Relaxed structures: amorphous Si91Mg9 oxynitride with 38% N

A learned potential made each cell by melting and quenching, and DFT then relaxed it at 0 K.

A cell of the glass, with its volume free (Mg3N24O39Si36), relaxed in r2SCAN+rVV10:
102
Lattice="11.0029 0 0 0 11.0029 0 0 0 11.0029" pbc="T T T"
O 9.889 9.082 0.011
N 6.079 10.579 0.045
N 9.234 3.764 0.12
O 2.247 6.518 0.539
O 9.407 6.463 0.499
N 9.731 0.824 0.608
O 2.727 4.018 0.66
O 1.122 10.672 0.669
Si 2.016 1.033 0.796
Si 10.506 10.405 0.824
N 3.639 0.751 0.906
Si 4.633 10.543 0.931
Si 9.666 4.999 1.218
O 6.742 3.307 1.314
O 0.256 4.957 1.318
Si 1.838 5.154 1.38
N 6.811 6.133 1.546
O 4.508 9.12 1.665
O 1.524 2.069 2.034
Si 6.943 4.588 2.313
O 10.378 9.881 2.36
O 7.996 8.553 2.553
N 8.709 4.568 2.655
Si 7.045 7.278 2.891
N 2.153 4.805 3.025
O 2.836 7.491 2.992
O 3.812 2.554 3.063
Si 2.256 2.962 3.229
Si 4.13 8.512 3.16
Si 9.381 9.056 3.255
N 5.718 4.477 3.477
N 5.471 7.518 3.543
O 10.184 7.709 3.708
O 6.327 1.817 3.859
Si 5.159 2.881 3.87
Si 2.526 6.206 3.93
N 3.753 9.741 4.216
Si 8.573 4.986 4.321
N 7.472 6.313 4.254
Si 5.523 5.98 4.373
O 9.063 9.959 4.542
N 1.67 2.71 4.802
O 10.181 5.282 4.772
O 3.839 5.918 4.813
O 1.266 6.672 4.936
Si 10.636 6.849 4.955
O 10.763 0.972 5.295
Mg 7.513 1.981 5.313
O 4.624 3.025 5.434
N 8.029 3.939 5.565
Mg 0.676 4.241 5.687
Si 3.279 9.846 5.717
Si 9.654 10.875 5.729
Si 1.256 1.444 5.8
O 5.702 5.478 6.017
O 9.887 7.319 6.341
N 2.026 10.865 6.273
N 8.364 0.587 6.497
Si 4.692 4.166 6.52
Si 7.141 4.763 6.713
O 10.487 9.854 6.714
N 3.914 8.79 6.974
O 5.828 10.612 6.97
O 3.231 4.443 7.081
N 7.353 8.696 7.074
O 0.867 5.475 7.209
O 1.118 2.132 7.34
Si 7.469 10.495 7.344
O 7.803 6.015 7.448
Si 5.608 9.031 7.359
Si 0.906 10.133 7.394
Si 8.54 7.471 7.475
N 5.982 3.813 7.613
O 1.444 8.626 7.785
Mg 0.134 7.106 7.955
Si 2.193 5.183 8.075
Si 2.972 8.233 8.321
O 0.757 10.974 8.739
N 2.873 6.58 8.753
Si 0.794 1.599 8.892
N 9.478 7.555 8.866
O 5.458 8.763 8.962
N 7.491 10.582 9.072
O 10.32 2.176 9.216
Si 5.583 3.573 9.228
O 1.613 4.289 9.285
O 5.653 1.935 9.527
O 4.027 3.784 9.517
O 3.094 8.637 9.934
Si 6.727 0.807 9.996
Si 6.65 9.3 9.973
N 6.6 4.7 10.123
N 1.86 1.889 10.211
Si 2.613 3.389 10.201
O 7.853 2.046 10.264
Si 3.274 7.043 10.414
Si 9.105 7.743 10.499
N 7.324 7.828 10.524
Si 9.592 2.103 10.677
O 4.801 6.669 10.742
Si 6.391 6.358 10.925
Si 7.575 3.58 10.962

A cell of the glass, with its volume free (Mg4N24O38Si35), relaxed in r2SCAN+rVV10:
101
Lattice="10.7344 0 0 0 10.7344 0 0 0 10.7344" pbc="T T T"
N 3.956 5.637 0.118
Si 8.492 7.097 0.059
O 1.178 9.467 0.068
N 10.617 3.602 0.159
Si 0.238 0.05 0.267
O 7.513 1.659 0.261
Si 4.202 3.673 0.263
Si 9.023 4.325 0.438
Si 1.29 4.562 0.501
O 9.518 5.874 0.509
O 3.841 1.992 0.627
Si 5.336 9.74 0.712
O 7.009 6.606 0.759
Si 8.451 9.627 0.826
O 2.637 7.516 0.953
N 9.157 8.188 1.176
N 3.39 10.254 1.228
Si 2.19 9.105 1.294
O 5.174 8.349 1.543
N 5.633 0.325 1.735
Si 3.382 6.081 1.659
Si 7.122 1.049 1.755
O 4.797 3.821 1.798
O 0.331 0.465 1.862
Si 4.097 0.974 1.898
O 8.357 4.126 1.893
Si 6.034 7.073 2.006
N 1.967 5.082 2.061
O 8.202 10.618 2.112
O 1.288 8.942 2.642
N 4.695 6.217 2.711
O 6.973 2.168 2.848
Mg 9.149 6.926 2.81
Si 4.93 4.589 3.217
Si 0.741 10.378 3.205
O 3.757 1.707 3.295
Si 7.726 3.521 3.282
O 7.043 7.166 3.314
O 6.41 4.402 3.829
Si 1.954 4.463 3.791
O 1.931 0.263 4.037
N 1.293 2.948 4.071
O 3.604 4.353 4.151
Si 2.485 1.77 4.349
O 8.828 3.191 4.309
O 8.826 8.369 4.335
O 10.255 10.473 4.316
O 9.277 5.77 4.368
O 1.404 5.702 4.73
Mg 10.199 2.117 4.865
Si 7.387 7.714 4.853
O 0.587 8.271 5.098
Si 9.949 9.126 5.217
O 6.466 8.974 5.256
Si 0.904 6.808 5.793
Si 9.003 5.635 5.941
N 2.815 1.659 6.005
O 4.591 7.391 6.144
N 7.612 6.687 6.232
N 8.942 1.422 6.426
Si 5.345 8.745 6.454
O 4.613 10.197 6.52
O 9.043 4.202 6.768
N 10.244 6.548 6.761
N 9.337 9.292 6.83
O 2.083 7.149 6.861
Si 3.342 0.329 7.042
Mg 4.526 5.723 7.061
Si 8.55 0.023 7.184
Si 8.554 2.783 7.418
O 2.251 9.839 7.392
Si 2.734 2.637 7.459
N 3.237 4.309 7.638
O 7.023 3.05 7.925
Si 7.069 6.959 7.935
Si 9.78 7.794 7.883
Si 1.952 8.362 7.936
N 6.237 8.496 7.935
N 1.107 3.146 8.241
N 3.453 1.386 8.336
N 6.141 5.645 8.357
N 7.507 0.154 8.518
O 0.436 8.332 8.531
Si 2.035 4.457 8.789
N 9.325 2.195 8.932
Si 6.568 4.185 9.048
N 8.516 7.3 8.984
O 3.04 7.886 9.088
Si 6.419 9.679 9.14
Si 0.149 2.528 9.494
Si 8.383 1.041 9.761
N 1.435 5.737 9.825
O 4.894 10.07 9.806
O 5.35 3.502 9.887
O 7.91 4.297 10.013
Mg 3.208 0.621 10.073
O 0.969 1.205 10.112
Si 2.834 6.682 10.129
O 2.511 3.644 10.433
N 9.41 10.6 10.475
N 6.964 9.419 10.733

A cell of the glass, with its volume free (Mg4N24O40Si36), relaxed in r2SCAN+rVV10:
104
Lattice="10.9361 0 0 0 10.9361 0 0 0 10.9361" pbc="T T T"
O 9.823 4.808 0.102
O 1.197 6.576 0.118
Si 9.497 3.24 0.221
O 5.992 8.446 0.282
N 3.396 1.892 0.359
Si 9.571 8.557 0.352
O 7.899 3.035 0.469
N 3.942 6.599 0.511
Mg 4.167 8.755 0.754
Si 4.563 2.991 0.918
Si 7.268 9.184 0.909
O 1.569 0.202 1.102
N 0.196 8.813 1.21
N 8.395 8.061 1.542
Si 2.995 0.777 1.621
O 10.253 2.715 1.571
Si 0.809 7.14 1.604
N 5.672 1.937 1.732
N 4.145 10.487 1.762
Si 7.115 2.802 1.861
O 6.855 10.359 1.923
O 10.003 0.24 1.979
Si 3.539 5.79 1.958
Si 0.47 10.35 1.969
N 3.8 4.038 2.052
Si 5.552 0.285 2.351
O 2.108 6.547 2.429
O 10.452 6.689 2.485
O 6.8 4.209 2.647
Si 9.669 1.653 2.702
O 8.069 1.883 2.765
Si 9.205 7.687 2.948
O 4.591 6.234 3.099
N 2.9 1.572 3.225
Si 3.676 3.094 3.546
N 0.984 10.479 3.631
O 9.496 9.141 3.661
O 5.672 0.362 3.997
O 8.507 6.854 4.113
Si 6.444 4.184 4.256
N 9.966 1.844 4.387
O 2.702 4.005 4.435
Si 2.182 0.549 4.484
N 5.228 2.968 4.527
Si 10.793 9.557 4.531
Si 4.776 6.621 4.627
O 0.552 8.111 4.652
O 4.071 8.077 4.681
N 8.027 4.118 5.048
N 6.277 5.808 4.958
O 3.345 10.501 5.111
Si 5.911 1.455 5.158
Si 8 5.836 5.218
O 1.703 6.161 5.271
Si 8.778 2.626 5.396
O 7.479 1.666 5.465
Si 0.373 6.88 5.645
Si 2.647 4.963 5.72
Si 10.692 1.106 5.789
N 1.42 1.321 5.803
O 10.152 5.654 5.814
Si 4.141 9.281 5.777
O 4.063 5.8 5.871
N 10.434 10.305 6.021
O 5.743 8.991 6.197
O 5.476 0.884 6.645
O 8.016 6.424 6.786
N 9.715 2.266 6.887
N 2.195 4.276 7.105
N 10.693 7.614 7.083
Mg 5.817 5.74 7.177
Si 9.595 6.315 7.266
Mg 1.411 2.538 7.358
Si 10.594 9.292 7.42
N 3.701 9.101 7.454
Si 5.41 8.737 7.813
Si 6.166 0.629 8.138
N 4.939 4.268 8.171
O 9.223 9.407 8.244
O 1.02 9.68 8.254
Si 8.739 2.255 8.412
Si 3.266 4.251 8.369
O 5.586 7.254 8.393
N 7.869 0.812 8.494
O 7.439 3.313 8.551
O 9.683 5.419 8.565
N 6.316 9.905 8.639
Si 2.586 9.501 8.666
O 2.764 2.659 8.889
Si 8.023 10.136 9.056
N 5.273 1.643 9.186
Si 5.868 3.295 9.156
O 2.763 5.513 9.292
O 3.032 10.926 9.339
Si 3.622 1.465 9.673
O 9.766 2.504 9.692
O 2.805 8.328 9.848
O 7.536 5.896 10.096
Si 9.103 5.883 10.051
O 9.802 7.352 10.238
Si 2.655 6.704 10.347
Mg 5.838 6.661 10.349
O 5.418 3.798 10.708
N 8.436 9.728 10.658

A cell of the glass, with its volume free (Mg3N24O39Si36), relaxed in r2SCAN+rVV10:
102
Lattice="10.7625 0 0 0 10.7625 0 0 0 10.7625" pbc="T T T"
O 9.689 4.413 0.184
N 2.378 6.197 0.158
O 8.729 10.692 0.298
Si 9.032 1.529 0.534
Si 4.494 9.773 0.625
O 0.42 10.43 0.618
O 7.056 4.501 0.677
Si 6.423 5.96 0.897
Si 10.593 8.936 0.981
N 6.079 10.394 0.997
O 2.281 1.536 1.165
Si 3.492 2.618 1.154
N 7.575 1.931 1.363
N 10.39 2.122 1.495
Si 0.878 0.942 1.585
O 4.848 1.89 1.643
Si 10.18 3.911 1.649
O 7.524 6.951 1.609
Si 1.619 6.464 1.674
O 5.089 5.843 1.822
N 1.149 8.146 1.763
Si 7.454 3.535 1.886
Si 6.202 1.023 2.03
N 0.633 4.983 2.084
O 3.06 3.745 2.179
O 9.426 8.899 2.184
N 3.702 9.442 2.182
O 8.853 4.016 2.58
Si 2.021 9.368 2.687
Si 8.249 7.819 2.752
O 6.276 3.571 2.929
N 1.137 0.067 3.02
N 2.576 6.104 3.048
Si 1.929 4.509 3.081
Si 4.247 5.944 3.242
O 7.224 8.87 3.393
N 6.388 0.644 3.739
Mg 10.061 10.29 3.657
O 4.765 7.34 3.843
Si 4.128 8.799 3.828
O 8.977 6.906 3.871
N 2.479 9.046 4.33
Si 6.047 4.201 4.416
N 4.408 4.671 4.415
O 6.846 5.599 4.375
N 1.798 3.569 4.456
Si 6.693 9.883 4.548
Mg 2.407 0.519 4.74
N 3.942 1.762 4.668
O 9.123 0.782 4.851
O 5.125 9.509 4.872
Si 5.572 1.554 5.031
Si 3.482 3.329 4.996
Si 8.276 5.96 5.043
N 6.381 2.966 5.431
Mg 8.383 2.574 5.539
N 9.026 4.564 5.53
N 10.594 9.42 5.471
Si 1.421 8.937 5.723
N 7.717 9.583 5.945
Si 9.291 10.39 6.028
Si 1.411 3.744 6.119
O 7.939 6.888 6.328
O 5.791 0.656 6.433
O 1.932 7.596 6.449
O 0.048 2.926 6.571
O 2.934 3.412 6.603
N 0.819 5.214 6.684
O 2.111 10.148 6.698
Si 10.041 4.463 6.806
Si 7.604 8.267 7.064
O 9.46 0.484 7.408
Si 1.533 6.463 7.527
O 7.59 2.25 7.566
Si 6.213 1.292 7.86
O 6.225 8.062 7.956
O 8.837 8.533 8.097
O 9.438 4.459 8.309
Si 1.834 10.101 8.337
O 0.278 7.07 8.389
Si 8.578 1.282 8.489
O 4.84 1.817 8.509
N 2.858 6.031 8.58
O 0.28 9.76 8.615
O 2.262 0.861 8.75
Si 10.234 8.372 8.856
N 7.157 0.418 9.044
O 2.45 8.75 9.06
Si 3.565 1.56 9.47
O 1 4.017 9.479
Si 10.14 3.728 9.562
Si 6.017 7.861 9.571
N 9.444 2.12 9.699
Si 2.449 4.742 9.819
Si 3.086 7.383 9.764
O 6.177 6.343 10.096
O 7.235 8.698 10.217
N 3.37 3.181 10.263
N 4.528 8.306 10.349
O 3.923 0.258 10.45
O 10.043 8.169 10.462
Si 7.239 10.275 10.504

A cell of the glass, with its volume free (Mg4N24O40Si36), relaxed in r2SCAN+rVV10:
104
Lattice="11.0383 0 0 0 11.0383 0 0 0 11.0383" pbc="T T T"
O 1.773 10.705 0.044
Si 3.615 5.655 0.127
Si 9.151 3.58 0.174
N 9.577 5.233 0.339
Si 1.863 1.239 0.521
O 5.13 5.916 0.624
Mg 10.317 9.518 0.73
N 9.226 7.856 0.764
O 5.772 2.279 0.915
Si 6.315 6.966 0.858
O 3.326 1.49 1.129
Si 4.255 2.825 1.124
Si 10.202 1.124 1.446
O 9.318 2.516 1.424
O 2.612 5.876 1.406
Si 9.031 6.359 1.546
O 0.723 1.594 1.585
O 7.388 6.024 1.681
O 5.822 8.056 1.984
N 9.888 10.771 2.305
O 4.228 3.47 2.586
Si 2.788 6.339 2.925
O 2.38 7.935 2.966
N 9.363 5.904 3.168
O 4.344 6.345 3.413
Si 5.309 7.641 3.435
N 10.877 8.202 3.361
Si 10.301 9.864 3.615
Mg 7.463 5.362 3.711
O 1.957 5.349 3.918
Si 4.959 3.227 4.02
Si 1.379 8.627 4.039
O 4.555 8.887 4.128
O 6.322 3.992 4.192
Si 10.174 6.893 4.168
O 5.319 1.631 4.301
O 6.601 7.138 4.356
N 0.84 10.251 4.361
O 9.103 9.573 4.698
O 1.214 2.974 4.98
O 3.787 3.714 5.055
Si 2.257 4.234 5.095
O 1.749 7.888 5.442
Si 5.942 1.084 5.701
Si 4.778 9.264 5.666
N 10.266 6.815 5.839
N 6.072 10.376 5.774
N 10.322 1.057 5.947
Si 6.702 7.001 6.035
Si 0.454 10.745 5.979
N 7.383 1.997 6.271
Si 0.599 2.175 6.271
N 7.285 5.457 6.341
Si 9.202 9.163 6.293
O 3.468 9.924 6.343
O 5.275 7.858 6.45
O 1.984 4.87 6.538
N 1.651 0.792 6.64
Si 0.57 7.679 6.575
N 7.776 8.184 6.734
Si 8.81 1.055 6.832
N 4.63 1.333 6.826
Si 7.227 3.779 6.838
N 10.879 9.281 6.777
Si 3.227 0.37 7.004
Si 6.961 9.719 7.085
N 8.423 10.49 7.068
Mg 8.997 6.043 7.42
N 0.178 3.291 7.476
O 5.864 3.668 7.733
O 8.592 3.843 7.784
Si 0.943 4.938 7.831
N 1.158 6.787 7.869
Si 4.902 2.433 8.095
O 3.416 2.939 8.406
O 6.008 9.891 8.429
N 9.219 1.387 8.496
Si 9.87 3.008 8.504
O 3.373 0.058 8.68
O 10.427 5.236 8.671
O 1.706 4.609 9.257
O 9.119 7.125 9.264
O 1.935 8.915 9.27
N 5.584 1.499 9.396
Si 1.823 7.258 9.365
Si 5.058 10.886 9.356
Si 2.602 3.377 9.724
Mg 4.941 8.009 9.693
Si 8.961 0.302 9.827
O 8.867 9.672 9.834
N 3.334 6.746 9.914
Si 2.801 10.04 10.006
O 10.199 3.123 10.081
Si 10.246 6.149 10.052
O 1.738 2.092 10.193
O 0.573 6.951 10.433
Si 8.355 8.153 10.358
N 6.756 7.704 10.463
N 4.39 9.836 10.479
O 7.644 3.328 10.571
O 7.633 0.694 10.713
Si 6.677 2.008 10.657
O 10.184 0.451 10.924
N 3.627 3.91 10.97

A cell of the glass, with its volume free (Mg3N24O39Si36), relaxed in r2SCAN+rVV10:
102
Lattice="10.927 0 0 0 10.927 0 0 0 10.927" pbc="T T T"
O 1.956 1.849 0.041
O 2.808 8.317 0.399
N 9.278 9.57 0.447
O 7.342 1.285 0.494
O 7.549 5.289 0.669
Si 10.926 9.269 0.726
Si 7.652 9.291 0.908
O 5.219 4.214 1.076
O 9.658 6.551 1.142
Si 3.605 9.552 1.067
Si 4.661 2.73 1.446
O 0.296 1.889 1.708
Si 8.148 6.33 1.721
N 7.266 7.777 1.662
Si 1.96 1.56 1.796
N 2.816 10.847 1.861
O 8.704 2.881 2.021
O 6.644 10.059 1.956
Si 7.555 1.677 2.081
N 3.093 2.913 2.05
O 4.47 8.704 2.16
O 0.317 8.95 2.293
O 10.882 4.474 2.438
Si 10.276 2.948 2.463
Si 6.031 8.609 2.516
N 5.879 2.038 2.577
O 8.336 0.678 3.149
O 8.17 5.701 3.212
O 1.305 6.691 3.22
Si 1.016 8.236 3.614
Si 2.808 10.881 3.597
N 2.004 1.426 3.697
Si 0.686 5.225 3.716
Si 2.713 2.991 3.764
O 10.443 2.578 4.028
O 6.087 8.177 4.047
Si 5.171 1.672 4.102
N 2.021 9.522 4.269
N 4.421 0.088 4.354
N 1.872 4.274 4.444
Si 8.946 0.108 4.578
O 4.142 2.847 4.56
O 8.377 9.503 4.656
Si 8.617 5.529 4.757
O 10.55 10.778 4.762
N 10.365 5.644 4.922
Si 7.204 8.5 5.193
O 6.233 1.694 5.289
N 0.272 8.175 5.253
Si 9.739 2.726 5.423
N 8.383 3.878 5.359
Si 0.746 9.826 5.436
N 7.856 6.901 5.631
N 8.728 1.374 5.744
Si 4.905 10.168 5.737
Si 7.444 2.497 5.936
Si 10.866 6.77 6.135
N 6.31 9.529 6.229
Mg 1.678 4.06 6.432
O 10.888 2.85 6.597
O 3.81 10.081 6.893
O 1.234 10.38 6.883
O 1.058 5.935 7.113
Si 8.215 6.808 7.318
O 9.806 7.048 7.346
O 7.029 2.832 7.432
O 4.727 6.591 7.755
Si 2.519 10.152 7.857
O 7.069 7.806 8.049
N 7.52 5.45 8.1
Mg 6.897 10.074 8.152
Si 10.805 2.801 8.291
O 8.868 9.914 8.391
Si 7.739 3.807 8.514
O 3.891 4.182 8.55
Si 6.181 6.494 8.535
O 9.316 3.35 8.614
N 1.274 3.723 8.566
O 2.298 8.795 8.702
Si 1.118 5.387 8.756
N 2.782 0.491 9.013
N 5.865 0.694 9.002
O 0.14 1.348 8.992
Si 3.999 5.702 8.973
N 2.428 6.255 9.477
Mg 2.978 2.949 9.638
O 10.704 5.594 9.65
O 8.916 7.486 9.729
Si 8.735 9.129 9.736
Si 4.409 0.49 9.845
N 6.829 3.451 9.898
Si 1.307 0.761 9.967
N 5.437 5.983 9.986
Si 2.02 7.85 10.013
Si 6.342 1.828 10.195
O 7.145 9.318 10.265
Si 10.144 6.809 10.544
N 0.432 7.964 10.605
O 4.462 10.074 10.735
N 4.661 1.934 10.83
Si 6.233 4.747 10.873
O 0.799 10.484 10.892
